Relaxed structures from a DFT study of Ru(EtCp)2 adsorbed on fluorinated wurtzite ZnO(10-10), with 11.9 F per nm²

They can include metastable forms and reference structures, such as a clean host or a free molecule. Learned potentials proposed many of the starting structures, and made any amorphous part.

A slab (C14F48H18O72RuZn96), relaxed in r2SCAN+rVV10 with the first 108 atoms held:
249
Lattice="13.9097 0 0 -5.8234 14.46 0 0 0 37" pbc="T T F"
F 13.657 0.016 5
F 5.731 2.426 5
F 11.716 4.836 5
F 3.79 7.246 5
F 9.775 9.656 5
F 1.849 12.066 5
F 2.727 1.533 5.566
F 8.711 3.943 5.566
F 0.785 6.353 5.566
F 6.77 8.763 5.566
F -1.156 11.173 5.566
F 4.829 13.583 5.566
Zn 1.245 0.408 6.164
Zn 7.229 2.818 6.164
Zn -0.696 5.228 6.164
Zn 5.288 7.638 6.164
Zn -2.637 10.048 6.164
Zn 3.347 12.458 6.164
Zn 4.421 1.987 6.353
Zn 10.405 4.397 6.353
Zn 2.48 6.807 6.353
Zn 8.464 9.217 6.353
Zn 0.539 11.627 6.353
Zn 6.523 14.037 6.353
O 8.132 1.248 6.753
O 0.207 3.658 6.753
O 6.191 6.068 6.753
O -1.734 8.478 6.753
O 4.25 10.888 6.753
O -3.675 13.298 6.753
F 5.126 0.111 6.923
F 11.11 2.521 6.923
F 3.185 4.931 6.923
F 9.169 7.341 6.923
F 1.244 9.751 6.923
F 7.228 12.161 6.923
Zn 7.046 0.009 7.645
O 13.606 0.582 7.563
Zn -0.88 2.418 7.645
O 5.681 2.992 7.563
Zn 5.105 4.829 7.645
O 11.665 5.402 7.563
Zn -2.821 7.239 7.645
O 3.74 7.812 7.563
Zn 3.163 9.649 7.645
O 9.724 10.222 7.563
Zn -4.762 12.059 7.645
O 1.798 12.632 7.563
Zn 9.713 1.339 7.679
Zn 1.788 3.749 7.679
Zn 7.772 6.159 7.679
Zn -0.153 8.569 7.679
Zn 5.831 10.979 7.679
Zn -2.094 13.389 7.679
F 2.922 2.118 7.988
F 8.906 4.528 7.988
F 0.981 6.938 7.988
F 6.965 9.348 7.988
F -0.961 11.758 7.988
F 5.024 14.168 7.988
Zn 13.888 0.024 9.412
Zn 5.962 2.434 9.412
Zn 11.947 4.844 9.412
Zn 4.021 7.254 9.412
Zn 10.005 9.664 9.412
Zn 2.08 12.074 9.412
O 6.696 0.603 9.505
O 12.681 3.013 9.505
O 4.755 5.423 9.505
O 10.739 7.833 9.505
O 2.814 10.243 9.505
O 8.798 12.653 9.505
O 9.691 1.833 9.573
O 1.766 4.242 9.573
O 7.75 6.652 9.573
O -0.175 9.062 9.573
O 5.809 11.473 9.573
O -2.116 13.883 9.573
Zn 3 1.22 9.766
Zn 8.985 3.63 9.766
Zn 1.059 6.04 9.766
Zn 7.043 8.45 9.766
Zn -0.882 10.86 9.766
Zn 5.102 13.27 9.766
Zn 8.406 0.615 10.447
Zn 11.454 1.827 10.44
Zn 0.481 3.025 10.447
Zn 3.529 4.237 10.44
Zn 6.465 5.435 10.447
Zn 9.513 6.647 10.44
Zn -1.46 7.845 10.447
Zn 1.588 9.057 10.44
Zn 4.524 10.255 10.447
Zn 7.572 11.467 10.44
Zn -3.401 12.665 10.447
Zn -0.353 13.877 10.44
O 12.227 0.025 10.519
O 1.209 1.193 10.48
O 4.302 2.435 10.519
O 7.193 3.603 10.48
O 10.286 4.845 10.519
O -0.732 6.013 10.48
O 2.361 7.255 10.519
O 5.252 8.423 10.48
O 8.345 9.665 10.519
O -2.673 10.833 10.48
O 0.42 12.075 10.519
O 3.311 13.243 10.48
O 5.231 0.024 12.287
Zn 1.43 0.585 12.332
O 8.144 1.202 12.337
O 11.235 2.44 12.3
O 0.228 3.576 12.316
O 3.279 4.82 12.29
Zn -0.475 5.411 12.334
O 9.315 7.225 12.318
O -1.679 8.423 12.332
O 1.407 9.643 12.315
Zn -2.449 10.243 12.348
O 4.283 10.825 12.337
O 7.381 12.054 12.312
Zn 3.541 12.649 12.347
O -3.661 13.215 12.326
Zn 4.54 1.857 12.384
Zn 7.43 3.043 12.366
Zn 10.486 4.255 12.406
O 6.218 6.006 12.368
Zn 2.617 6.67 12.385
Zn 5.464 7.849 12.354
Zn 8.569 9.053 12.375
Zn 0.652 11.449 12.373
Zn 6.635 13.867 12.371
Zn 9.946 1.203 13.042
Zn -1.86 13.245 13.036
Zn 2.009 3.611 13.091
Zn 7.998 6.055 13.127
Zn 0.111 8.423 13.063
Zn 6.061 10.878 13.076
O 2.743 1.801 13.193
O 0.824 6.622 13.221
O 6.778 9.068 13.21
O -1.134 11.448 13.213
O 4.848 13.868 13.196
O 13.666 0.585 13.329
O 8.702 4.242 13.346
O -2.157 5.414 13.315
O 3.799 7.873 13.349
O 9.783 10.222 13.338
O 1.858 12.636 13.314
Zn 1.089 14.442 13.349
Zn 12.913 2.406 13.373
O 5.755 3.046 13.375
Zn 4.938 4.847 13.402
Zn -2.895 7.237 13.366
Zn 3.05 9.694 13.448
Zn 9.04 12.053 13.416
F 0.019 9.336 14.839
F 9.936 1.99 14.852
F 1.518 4.246 14.902
F 8.034 7.08 14.874
F 5.91 11.784 14.856
F -2.199 13.902 14.864
Zn 2.723 1.22 15.047
O 6.444 0.442 15.145
Zn -1.635 4.794 15.127
O 4.249 5.356 15.105
Zn 0.921 6.162 15.119
Zn 6.782 8.625 15.105
Zn -1.126 10.988 15.109
Zn 4.839 13.495 15.122
Zn 0.092 0.008 15.189
Zn 6.045 2.335 15.172
O -1.165 2.938 15.23
Zn 8.799 3.68 15.219
Zn 4.148 7.218 15.225
O -3.122 7.801 15.222
Zn -3.787 9.623 15.193
Zn 2.208 12.207 15.225
O 2.783 10.35 15.277
O 8.745 12.619 15.254
F 4.144 2.347 15.796
F 10.392 4.715 15.814
F 12.116 0.091 15.945
F 2.182 7.467 15.876
F 8.198 9.767 15.898
F 0.301 12.066 15.977
O 3.214 13.595 15.983
O 1.232 1.171 16.118
O -0.664 6.083 16.075
O 5.226 8.49 16.075
O -2.689 10.866 16.069
O 7.544 2.767 16.305
Zn 9.617 6.591 16.254
Zn 8.204 0.794 16.494
Zn 11.527 2.038 16.5
Zn 3.601 4.241 16.461
Zn 1.491 9.316 16.451
Zn 7.508 11.648 16.472
Zn -0.394 13.98 16.502
Zn 0.45 2.853 16.567
Zn -1.607 7.64 16.616
Zn 4.32 10.083 16.608
Zn -3.565 12.481 16.596
F 8.17 5.381 16.728
F -0.188 8.804 17.284
F 5.835 11.141 17.279
F -2.037 13.503 17.337
F 9.908 1.637 17.387
F 1.988 3.836 17.372
F 5.188 4.006 17.564
F 10.741 7.124 17.748
F 6.748 0.207 17.771
F -1.033 2.578 17.814
Zn 7.135 3.974 17.81
F 2.83 9.697 17.818
F 8.855 12.082 17.807
H 4.037 6.444 17.855
H 6.377 6.32 17.958
H 7.69 1.914 18.736
H 2.486 6.275 18.697
C 3.531 6.564 18.821
C 6.614 6.273 19.011
H 8.782 6.897 19.069
H 3.568 7.627 19.061
H 4.967 2.263 19.504
C 7.761 2.497 19.645
H 4.091 4.649 19.617
C 7.874 6.636 19.593
H 9.904 3.156 19.681
C 4.207 5.701 19.885
C 5.664 6.025 20.054
C 8.96 3.065 20.195
Ru 7.369 4.603 20.275
H 5.456 0.848 20.395
C 5.361 1.937 20.472
C 6.732 2.507 20.645
H 3.707 5.84 20.847
C 7.707 6.619 21.004
C 6.357 6.238 21.285
H 3.397 1.916 21.366
C 8.678 3.417 21.541
C 4.393 2.299 21.588
H 4.318 3.382 21.708
H 8.47 6.847 21.732
C 7.314 3.079 21.816
H 9.372 3.87 22.233
H 5.92 6.13 22.267
H 4.708 1.873 22.542
H 6.804 3.237 22.754

A slab (C14F48H18O72RuZn96), relaxed in r2SCAN+rVV10 with the first 108 atoms held:
249
Lattice="13.9097 0 0 -5.8234 14.46 0 0 0 37" pbc="T T F"
F 13.657 0.016 5
F 5.731 2.426 5
F 11.716 4.836 5
F 3.79 7.246 5
F 9.775 9.656 5
F 1.849 12.066 5
F 2.727 1.533 5.566
F 8.711 3.943 5.566
F 0.785 6.353 5.566
F 6.77 8.763 5.566
F -1.156 11.173 5.566
F 4.829 13.583 5.566
Zn 1.245 0.408 6.164
Zn 7.229 2.818 6.164
Zn -0.696 5.228 6.164
Zn 5.288 7.638 6.164
Zn -2.637 10.048 6.164
Zn 3.347 12.458 6.164
Zn 4.421 1.987 6.353
Zn 10.405 4.397 6.353
Zn 2.48 6.807 6.353
Zn 8.464 9.217 6.353
Zn 0.539 11.627 6.353
Zn 6.523 14.037 6.353
O 8.132 1.248 6.753
O 0.207 3.658 6.753
O 6.191 6.068 6.753
O -1.734 8.478 6.753
O 4.25 10.888 6.753
O -3.675 13.298 6.753
F 5.126 0.111 6.923
F 11.11 2.521 6.923
F 3.185 4.931 6.923
F 9.169 7.341 6.923
F 1.244 9.751 6.923
F 7.228 12.161 6.923
Zn 7.046 0.009 7.645
O 13.606 0.582 7.563
Zn -0.88 2.418 7.645
O 5.681 2.992 7.563
Zn 5.105 4.829 7.645
O 11.665 5.402 7.563
Zn -2.821 7.239 7.645
O 3.74 7.812 7.563
Zn 3.163 9.649 7.645
O 9.724 10.222 7.563
Zn -4.762 12.059 7.645
O 1.798 12.632 7.563
Zn 9.713 1.339 7.679
Zn 1.788 3.749 7.679
Zn 7.772 6.159 7.679
Zn -0.153 8.569 7.679
Zn 5.831 10.979 7.679
Zn -2.094 13.389 7.679
F 2.922 2.118 7.988
F 8.906 4.528 7.988
F 0.981 6.938 7.988
F 6.965 9.348 7.988
F -0.961 11.758 7.988
F 5.024 14.168 7.988
Zn 13.888 0.024 9.412
Zn 5.962 2.434 9.412
Zn 11.947 4.844 9.412
Zn 4.021 7.254 9.412
Zn 10.005 9.664 9.412
Zn 2.08 12.074 9.412
O 6.696 0.603 9.505
O 12.681 3.013 9.505
O 4.755 5.423 9.505
O 10.739 7.833 9.505
O 2.814 10.243 9.505
O 8.798 12.653 9.505
O 9.691 1.833 9.573
O 1.766 4.242 9.573
O 7.75 6.652 9.573
O -0.175 9.062 9.573
O 5.809 11.473 9.573
O -2.116 13.883 9.573
Zn 3 1.22 9.766
Zn 8.985 3.63 9.766
Zn 1.059 6.04 9.766
Zn 7.043 8.45 9.766
Zn -0.882 10.86 9.766
Zn 5.102 13.27 9.766
Zn 8.406 0.615 10.447
Zn 11.454 1.827 10.44
Zn 0.481 3.025 10.447
Zn 3.529 4.237 10.44
Zn 6.465 5.435 10.447
Zn 9.513 6.647 10.44
Zn -1.46 7.845 10.447
Zn 1.588 9.057 10.44
Zn 4.524 10.255 10.447
Zn 7.572 11.467 10.44
Zn -3.401 12.665 10.447
Zn -0.353 13.877 10.44
O 12.227 0.025 10.519
O 1.209 1.193 10.48
O 4.302 2.435 10.519
O 7.193 3.603 10.48
O 10.286 4.845 10.519
O -0.732 6.013 10.48
O 2.361 7.255 10.519
O 5.252 8.423 10.48
O 8.345 9.665 10.519
O -2.673 10.833 10.48
O 0.42 12.075 10.519
O 3.311 13.243 10.48
O 5.242 0.037 12.298
Zn 1.434 0.61 12.33
O 8.121 1.184 12.312
O 11.197 2.415 12.295
Zn 7.42 3.023 12.35
O 0.21 3.586 12.343
O 3.339 4.829 12.325
O 6.263 6.016 12.334
O 9.357 7.233 12.321
Zn 5.512 7.84 12.342
O 1.37 9.602 12.333
Zn -2.399 10.2 12.342
O 4.259 10.825 12.323
O 7.332 12.072 12.291
Zn 3.499 12.639 12.331
O -3.666 13.242 12.33
Zn 4.518 1.858 12.384
Zn 10.532 4.267 12.378
Zn -0.485 5.458 12.391
Zn 2.578 6.66 12.398
O -1.634 8.388 12.365
Zn 8.599 9.035 12.369
Zn 0.637 11.421 12.376
Zn 6.613 13.894 12.371
Zn 6.051 10.834 13.034
Zn -1.863 13.26 13.024
Zn 9.909 1.212 13.058
Zn 2.005 3.636 13.054
Zn 8.048 6.029 13.076
O 2.721 1.806 13.245
O 8.74 4.217 13.222
Zn 0.144 8.332 13.185
O 6.816 9.059 13.219
O -1.15 11.471 13.205
O 4.817 13.863 13.171
O -0.253 0.651 13.307
O 5.731 3.036 13.335
O -2.184 5.435 13.344
O 3.83 7.853 13.294
O -4.094 10.218 13.31
Zn 9.026 12.004 13.309
O 1.816 12.663 13.313
Zn 6.904 0.032 13.388
Zn 12.851 2.46 13.404
Zn 5.014 4.874 13.399
O 0.864 6.531 13.355
Zn 3.043 9.658 13.414
Zn -2.898 7.267 13.46
F 7.954 6.959 14.849
F 5.802 11.608 14.848
F 9.428 1.822 14.879
F 1.958 4.146 14.947
F -0.058 9.434 14.857
F -1.952 14.056 14.851
Zn 4.777 13.337 15.032
Zn 2.795 1.347 15.104
Zn 8.838 3.732 15.111
Zn 6.856 8.63 15.127
Zn -1.17 11.085 15.124
O 8.637 12.537 15.121
Zn -5.742 14.424 15.058
O 6.65 0.607 15.235
Zn 6.123 2.461 15.18
O 12.264 2.902 15.176
Zn -1.79 4.778 15.216
O 4.856 5.526 15.234
Zn 4.183 7.344 15.171
Zn -3.777 9.81 15.229
O 2.803 10.314 15.233
Zn 2.178 12.125 15.173
O -3.19 7.964 15.278
Zn 1.035 5.979 15.399
F 2.218 7.607 15.618
F 4.139 2.594 15.847
F 6.287 14.367 15.752
F 10.131 5.015 15.863
O -0.747 6.135 15.927
F 8.218 9.809 15.987
O -2.784 11.205 16.022
F 0.287 12.163 15.951
O 7.251 3.664 16.063
O 5.276 8.579 16.069
O 3.28 13.336 16.089
O 1.55 0.471 16.207
Zn -3.557 12.933 16.334
Zn 3.626 4.539 16.435
Zn 1.531 9.318 16.438
Zn 7.464 11.743 16.406
Zn 8.328 0.564 16.542
Zn 11.57 1.794 16.514
Zn 9.51 6.881 16.454
Zn -0.278 14.072 16.51
Zn 6.415 5.284 16.597
Zn -1.593 7.686 16.576
Zn 4.366 10.166 16.595
F 2.091 5.445 17.054
F 9.883 1.512 17.343
F 7.835 6.423 17.294
F -0.128 8.79 17.279
F 5.891 11.242 17.332
F -1.919 13.682 17.372
H 1.449 2.825 17.475
F 8.638 12.912 17.725
F 6.863 0.221 17.817
F 12.912 1.273 17.816
H -0.456 4.189 17.848
F 4.989 4.713 17.805
F 10.86 7.247 17.814
F 2.865 9.774 17.788
Zn 0.789 0.535 18.017
H 3.758 1.43 17.955
C 2.011 2.793 18.401
C 3.263 2.11 18.628
C -0.675 4.242 18.918
H -1.419 5.028 19.053
H -1.102 3.287 19.228
H 0.98 5.531 19.372
C 1.701 3.582 19.552
C 0.587 4.565 19.706
H -3.876 12.925 19.797
H 7.553 13.993 19.82
C 3.727 2.483 19.914
H -1.15 14.092 20.007
Ru 1.84 1.421 20.137
H 4.645 2.15 20.372
H -1.605 12.446 20.419
C -5.525 14.303 20.441
C 2.762 3.367 20.483
C -4.216 13.7 20.466
H 0.357 4.671 20.77
C -1.213 13.377 20.829
H -0.202 13.179 21.186
C 0.229 0.794 21.497
H 2.821 3.822 21.461
C -3.477 14.27 21.54
H 13.286 1.405 21.747
C -2.089 13.903 21.961
C 1.488 0.773 22.169
H 4.199 0.313 22.433
H -2.167 13.142 22.747
H 1.76 1.387 23.015

A slab (C14F48H18O72RuZn96), relaxed in r2SCAN+rVV10 with the first 108 atoms held:
249
Lattice="13.9097 0 0 -5.8234 14.46 0 0 0 37" pbc="T T F"
F 13.657 0.016 5
F 5.731 2.426 5
F 11.716 4.836 5
F 3.79 7.246 5
F 9.775 9.656 5
F 1.849 12.066 5
F 2.727 1.533 5.566
F 8.711 3.943 5.566
F 0.785 6.353 5.566
F 6.77 8.763 5.566
F -1.156 11.173 5.566
F 4.829 13.583 5.566
Zn 1.245 0.408 6.164
Zn 7.229 2.818 6.164
Zn -0.696 5.228 6.164
Zn 5.288 7.638 6.164
Zn -2.637 10.048 6.164
Zn 3.347 12.458 6.164
Zn 4.421 1.987 6.353
Zn 10.405 4.397 6.353
Zn 2.48 6.807 6.353
Zn 8.464 9.217 6.353
Zn 0.539 11.627 6.353
Zn 6.523 14.037 6.353
O 8.132 1.248 6.753
O 0.207 3.658 6.753
O 6.191 6.068 6.753
O -1.734 8.478 6.753
O 4.25 10.888 6.753
O -3.675 13.298 6.753
F 5.126 0.111 6.923
F 11.11 2.521 6.923
F 3.185 4.931 6.923
F 9.169 7.341 6.923
F 1.244 9.751 6.923
F 7.228 12.161 6.923
Zn 7.046 0.009 7.645
O 13.606 0.582 7.563
Zn -0.88 2.418 7.645
O 5.681 2.992 7.563
Zn 5.105 4.829 7.645
O 11.665 5.402 7.563
Zn -2.821 7.239 7.645
O 3.74 7.812 7.563
Zn 3.163 9.649 7.645
O 9.724 10.222 7.563
Zn -4.762 12.059 7.645
O 1.798 12.632 7.563
Zn 9.713 1.339 7.679
Zn 1.788 3.749 7.679
Zn 7.772 6.159 7.679
Zn -0.153 8.569 7.679
Zn 5.831 10.979 7.679
Zn -2.094 13.389 7.679
F 2.922 2.118 7.988
F 8.906 4.528 7.988
F 0.981 6.938 7.988
F 6.965 9.348 7.988
F -0.961 11.758 7.988
F 5.024 14.168 7.988
Zn 13.888 0.024 9.412
Zn 5.962 2.434 9.412
Zn 11.947 4.844 9.412
Zn 4.021 7.254 9.412
Zn 10.005 9.664 9.412
Zn 2.08 12.074 9.412
O 6.696 0.603 9.505
O 12.681 3.013 9.505
O 4.755 5.423 9.505
O 10.739 7.833 9.505
O 2.814 10.243 9.505
O 8.798 12.653 9.505
O 9.691 1.833 9.573
O 1.766 4.242 9.573
O 7.75 6.652 9.573
O -0.175 9.062 9.573
O 5.809 11.473 9.573
O -2.116 13.883 9.573
Zn 3 1.22 9.766
Zn 8.985 3.63 9.766
Zn 1.059 6.04 9.766
Zn 7.043 8.45 9.766
Zn -0.882 10.86 9.766
Zn 5.102 13.27 9.766
Zn 8.406 0.615 10.447
Zn 11.454 1.827 10.44
Zn 0.481 3.025 10.447
Zn 3.529 4.237 10.44
Zn 6.465 5.435 10.447
Zn 9.513 6.647 10.44
Zn -1.46 7.845 10.447
Zn 1.588 9.057 10.44
Zn 4.524 10.255 10.447
Zn 7.572 11.467 10.44
Zn -3.401 12.665 10.447
Zn -0.353 13.877 10.44
O 12.227 0.025 10.519
O 1.209 1.193 10.48
O 4.302 2.435 10.519
O 7.193 3.603 10.48
O 10.286 4.845 10.519
O -0.732 6.013 10.48
O 2.361 7.255 10.519
O 5.252 8.423 10.48
O 8.345 9.665 10.519
O -2.673 10.833 10.48
O 0.42 12.075 10.519
O 3.311 13.243 10.48
O 5.277 0.014 12.314
Zn 1.426 0.598 12.343
O 8.161 1.178 12.347
O 11.265 2.419 12.313
Zn 7.409 3.006 12.342
O 0.236 3.585 12.349
O 3.336 4.827 12.316
Zn -0.513 5.412 12.342
O 6.22 5.993 12.35
O 9.327 7.237 12.316
Zn 5.476 7.822 12.341
O -1.706 8.409 12.348
O 1.399 9.652 12.306
Zn -2.455 10.237 12.341
O 4.286 10.823 12.341
O 7.385 12.058 12.315
Zn 3.532 12.648 12.342
O -3.649 13.229 12.348
Zn 4.524 1.829 12.373
Zn 10.518 4.235 12.373
Zn 2.584 6.641 12.374
Zn 8.572 9.052 12.371
Zn 0.647 11.466 12.371
Zn 6.632 13.873 12.371
Zn 9.96 1.2 13.046
Zn 8.02 6.017 13.043
Zn 0.095 8.432 13.039
Zn -1.853 13.261 13.05
Zn 2.03 3.616 13.061
Zn 6.08 10.842 13.051
O 2.737 1.808 13.22
O 8.726 4.213 13.212
O 0.793 6.627 13.22
O 6.784 9.035 13.218
O -1.146 11.455 13.206
O 4.845 13.856 13.217
O 13.662 0.587 13.344
O 5.735 3.001 13.343
O 11.725 5.409 13.349
O 3.8 7.816 13.335
O 9.779 10.229 13.34
O 1.853 12.648 13.333
Zn 6.933 0.012 13.418
Zn 12.919 2.414 13.42
Zn 4.991 4.827 13.425
Zn 10.984 7.236 13.422
Zn 3.063 9.644 13.395
Zn 9.039 12.057 13.421
F 9.873 2.066 14.845
F 7.932 6.903 14.838
F 0.037 9.345 14.815
F 5.989 11.712 14.849
F 1.936 4.504 14.852
F -1.94 14.123 14.856
Zn 2.751 1.319 15.108
Zn 8.737 3.711 15.096
Zn 0.793 6.15 15.111
Zn 6.792 8.552 15.107
Zn -1.123 10.963 15.088
Zn 4.865 13.371 15.105
Zn 6.077 2.39 15.19
Zn -1.84 4.804 15.198
Zn 4.146 7.221 15.187
Zn -3.782 9.618 15.179
O 2.804 10.217 15.241
Zn 2.209 12.05 15.177
Zn -5.723 14.439 15.19
O 6.658 0.552 15.281
O 12.639 2.963 15.275
O 4.707 5.379 15.283
O 10.708 7.782 15.284
O 8.768 12.6 15.284
F 12.085 0.077 15.901
F 4.15 2.489 15.891
F 10.134 4.884 15.883
F 2.208 7.334 15.854
F 8.206 9.704 15.899
F 0.282 12.117 15.889
O 1.199 1.209 16.085
O 7.185 3.62 16.074
O -0.744 6.027 16.118
O 5.237 8.46 16.084
O -2.67 10.842 16.075
O 3.312 13.266 16.084
Zn 9.406 6.752 16.426
Zn 1.536 9.209 16.41
Zn 11.374 1.95 16.47
Zn 3.444 4.362 16.477
Zn 7.512 11.584 16.474
Zn -0.421 13.989 16.463
Zn 6.26 5.182 16.648
Zn 4.343 10.058 16.618
Zn 8.213 0.373 16.655
Zn 0.275 2.775 16.654
Zn -1.683 7.591 16.7
Zn -3.587 12.415 16.655
F -0.136 8.692 17.216
F 9.689 1.492 17.28
F 1.763 3.881 17.28
F 7.725 6.314 17.269
F 5.83 11.138 17.285
F -2.093 13.508 17.29
F 12.686 2.392 17.832
F 4.782 4.739 17.832
F 10.698 7.118 17.821
F 2.823 9.707 17.795
F 8.846 11.964 17.835
F 0.903 14.378 17.833
H -2.402 9.839 18.167
H 1.866 6.265 18.274
H 0.149 10.747 18.478
H -0.576 6.346 18.618
H 3.413 7.003 18.734
H -0.519 12.267 19.026
C 2.475 6.597 19.119
C -2.349 9.889 19.245
H 1.576 8.536 19.295
C -0.163 11.29 19.376
H 2.705 5.716 19.72
C -0.635 6.589 19.67
H 1.843 11.976 19.777
C 1.729 7.659 19.928
H 9.701 8.839 19.906
C -1.326 10.57 19.978
H 11.258 5.817 20.239
C -3.319 9.392 20.165
C 1.022 11.493 20.309
C 0.415 7.175 20.448
C -1.72 6.27 20.54
Ru -1.42 8.426 20.601
H 1.382 10.539 20.699
H 2.345 7.995 20.767
H 0.755 12.13 21.154
C -1.657 10.461 21.366
C -2.892 9.75 21.48
C -0.039 7.227 21.803
C -1.35 6.663 21.863
H -1.084 10.864 22.187
H -3.405 9.519 22.401
H 0.528 7.614 22.637
H -1.954 6.556 22.75
